Relaxed crystal structures

SiS (Pnma), relaxed in r2SCAN+rVV10:
{"group": "Pnma", "cell": {"a": 10.078, "b": 3.294, "c": 4.639}, "sites": [["Si", "4c", 0.1196, 0.25, 0.0706], ["S", "4c", 0.3439, 0.25, 0.8966]]}
